Relaxed structures from a DFT study of F on O's site next to interstitial F in InGaZnO4 (P2/m); Ga and Zn ordered in rows, on the O site with 2 Ga and 2 Zn at a mean 1.99 Å

They can include metastable forms, forms that only their symmetry keeps from distorting, and reference structures, such as a clean host or a free molecule. Many lattices were held, and may come from another functional. Learned potentials proposed many of the starting structures, and made any amorphous part.

A supercell with the defect (2 F, 24 Ga, 24 In, 95 O and 24 Zn atoms, charge +2, net moment 2 μB), relaxed in HSE06:
169
Lattice="-6.6269 -7.6318 8.5523 -6.6422 7.5823 -8.6074 -3.3892 -9.5682 -8.6349" pbc="T T T"
O -9.627 -2.26 -15.232
O -13.355 -5.807 -12.812
O -6.706 -5.764 -12.774
O -9.973 -5.776 -12.663
O -8.326 -2.951 -12.706
O -11.6 -2.941 -12.746
O -8.34 2.854 -12.666
In -11.668 -4.846 -11.696
In -10.017 -1.967 -11.662
In -8.344 0.908 -11.721
In -8.355 -4.857 -11.578
In -6.677 -1.941 -11.594
O -11.704 -6.756 -10.682
O -8.391 -0.995 -10.69
O -6.7 -3.883 -10.611
O -8.336 -6.772 -10.517
O -10.017 -3.876 -10.548
Zn -5.074 -6.8 -8.702
Zn -11.678 -6.738 -8.698
Zn -8.365 -0.97 -8.697
Ga -13.323 -9.605 -8.624
Ga -8.384 -6.756 -8.584
Ga -14.999 -6.749 -8.619
O -4.964 -4.757 -8.57
Ga -10.033 -3.872 -8.605
Zn -6.772 -3.793 -8.638
Ga -5.029 -0.964 -8.595
Ga -6.689 1.857 -8.612
O -13.394 -7.735 -8.398
O -8.418 -4.861 -8.412
O -10.058 -1.989 -8.441
O -6.721 3.735 -8.382
O -6.778 -7.799 -8.3
O -9.981 -7.679 -8.296
O -11.624 -4.803 -8.315
O -6.643 -1.866 -8.322
O -8.282 0.947 -8.289
O -4.977 -6.259 -6.562
O -13.347 -9.672 -6.512
O -15.034 -6.723 -6.5
O -8.404 -6.726 -6.466
O -10.045 -3.875 -6.467
O -3.441 -3.805 -6.517
O -11.682 -1.034 -6.469
O -10.011 -9.559 -6.357
O -11.615 -6.692 -6.359
O -13.25 -3.83 -6.359
O -6.606 -3.75 -6.406
O -5.054 -1.001 -6.441
O -6.705 1.836 -6.424
O -8.346 4.641 -6.424
O -8.285 -0.945 -6.331
O -9.926 1.876 -6.323
O -4.864 4.696 -6.315
F -6.944 -9.722 -6.168
F -4.947 -8.615 -6.227
Ga -10.007 -7.665 -6.163
Ga -3.438 -7.475 -6.202
Ga -11.646 -4.81 -6.167
Zn -11.669 -10.577 -6.058
Ga -8.532 -10.644 -6.115
Zn -4.868 -10.61 -6.108
Zn -13.339 -7.698 -6.108
Zn -6.63 -7.479 -6.104
Zn -8.344 -4.781 -6.064
Ga -6.673 -1.871 -6.13
Zn -3.328 -1.869 -6.051
Ga -8.306 0.931 -6.121
Zn -4.998 0.939 -6.057
Ga -14.78 -10.702 -5.993
Zn -9.99 -1.944 -6.049
Zn -6.62 3.749 -6.013
Ga -5.014 -4.564 -5.907
O -3.374 -7.625 -4.281
O -8.423 -10.585 -4.201
O -9.998 -7.678 -4.235
O -11.647 -4.809 -4.227
O -13.272 -1.965 -4.209
O -6.666 -1.95 -4.195
O -8.309 0.917 -4.176
O -10.002 -13.393 -4.071
O -11.665 -10.535 -4.077
O -13.297 -7.69 -4.127
O -6.632 -7.607 -4.141
O -8.276 -4.768 -4.094
O -5.011 -4.739 -4.083
O -9.961 -1.927 -4.068
O -3.326 -1.938 -4.067
O -4.98 0.944 -4.066
O -11.606 0.907 -4.046
In -6.678 -9.57 -3.187
In -11.674 -12.454 -3.093
In -8.354 -12.45 -3.057
In -10.011 -9.568 -3.089
In -11.652 -6.712 -3.131
In -8.327 -6.704 -3.128
In -13.293 -3.866 -3.098
In -9.98 -3.854 -3.102
In -8.316 -0.984 -3.065
In -5.01 -0.985 -3.111
In -9.957 1.861 -3.056
In -3.323 1.885 -3.106
In -5.015 -6.708 -3.03
In -6.682 -3.825 -2.976
In -3.327 -3.807 -2.957
In -11.628 -1.005 -3.04
In -6.643 1.868 -3.043
O -11.722 -14.396 -2.101
O -6.694 -11.458 -2.125
O -8.324 -8.629 -2.148
O -9.997 -5.778 -2.121
O -3.361 -5.766 -2.066
O -11.65 -2.932 -2.072
O -6.655 -0.053 -2.055
O -10.011 -11.473 -1.953
O -11.643 -8.602 -1.983
O -5.03 -8.621 -1.991
O -13.308 -5.772 -2.004
O -6.675 -5.763 -1.957
O -5.019 -2.852 -2.022
O -3.33 -0.026 -1.988
O -8.363 -14.347 -1.941
O -8.333 -2.887 -1.95
O -1.668 -2.835 -1.898
O -9.954 -0.036 -1.927
Zn -8.293 -8.592 -0.168
Zn -6.654 -11.446 -0.136
Zn -9.966 -5.772 -0.145
Zn -3.349 -5.746 -0.07
Zn -11.618 -2.972 -0.09
Ga -3.367 -0.052 -0.135
Zn -6.64 -0.04 -0.078
Zn -0.06 -0.006 -0.054
Ga -9.921 -11.407 -0.032
Ga -5.026 -8.609 -0.024
Ga -6.669 -5.765 -0.011
Ga -8.32 -2.914 -0.011
Zn -5.002 -2.887 -0.041
Ga -1.697 -2.889 0.039
O -10.023 -9.542 0.137
O -5.06 -6.736 0.15
O -11.578 -0.985 0.129
O -8.37 -12.434 0.162
O -11.693 -6.72 0.161
O -6.715 -3.884 0.164
O -8.346 -1.038 0.189
O -9.973 -15.266 0.319
O -6.623 -9.524 0.277
O -8.271 -6.683 0.289
O -9.9 -3.852 0.292
O -3.295 -3.808 0.314
O -1.812 -0.986 0.327
O -4.908 -0.93 0.403
O -6.674 -5.791 2.138
O -8.322 -2.936 2.167
O -8.233 -8.578 2.27
O -9.885 -5.75 2.277
O -4.955 -2.906 2.267
Ga -6.626 -9.542 2.449
Ga -8.272 -6.709 2.432
Zn -8.325 -12.368 2.512
Ga -9.894 -3.895 2.46
Ga -3.315 -3.838 2.497
Zn -4.98 -6.702 2.575
Zn -6.654 -3.892 2.582
O -8.283 -6.693 4.381
In -8.291 -8.606 5.442
In -6.637 -5.743 5.542
O -6.7 -7.656 6.542
